Relaxed surfaces of ZnMg2O3 (Immm)

Miller indices refer to the conventional cell with roughly a = 3.0 Å, b = 9.0 Å, c = 4.2 Å. A slab's termination, or an adsorbate's site, needn't be the most stable one. Unless it was free, the lattice is the bulk crystal's, which may come from another functional.

A (130) slab with H2O added as an adsorbate (H2Mg16O25Zn8), relaxed in r2SCAN with the first 24 atoms held:
51
Lattice="2.1115 6.3419 0 -8.4461 0 0 0 0 20.7114" pbc="T T F"
O -6.335 0.018 5.924
O -2.112 0.018 5.924
O -4.223 2.115 5.882
O 0 2.115 5.882
O -6.335 4.228 5.933
O -2.112 4.228 5.933
Mg -6.335 2.135 5.959
Mg -2.112 2.135 5.959
Zn -4.223 4.237 5.97
Zn 0 4.237 5.97
Mg -6.335 6.331 5.954
Mg -2.112 6.331 5.954
Mg -6.335 0.011 8.047
Mg -2.112 0.011 8.047
Zn -4.223 2.114 8.032
Zn 0 2.114 8.032
Mg -6.335 4.224 8.045
Mg -2.112 4.224 8.045
O -6.335 6.323 8.027
O -2.112 6.323 8.027
O -6.335 2.113 8.051
O -2.112 2.113 8.051
O -4.223 4.258 8.083
O 0 4.258 8.083
O -6.339 4.201 10.127
O -2.107 4.201 10.127
O -6.333 0.001 10.155
Zn -4.224 0.009 10.17
O -2.113 0.001 10.158
Zn 0 0.01 10.18
Mg -6.343 2.106 10.167
O -4.22 2.139 10.173
Mg -2.103 2.106 10.169
O -0.002 2.138 10.209
Mg -4.225 4.234 10.157
Mg 0.002 4.227 10.175
Mg -4.229 2.125 12.244
Zn -6.317 4.218 12.23
Zn -2.131 4.226 12.214
Mg -4.217 6.326 12.247
Mg -0.007 6.338 12.236
O -4.228 0.003 12.322
O -6.316 2.104 12.263
O -2.133 2.095 12.289
O -4.215 4.232 12.27
O -0.009 4.269 12.317
O -6.33 6.319 12.317
Mg 0.017 2.077 12.353
H -0.085 3.549 14
O -0.078 2.666 14.443
H -0.989 2.522 14.722
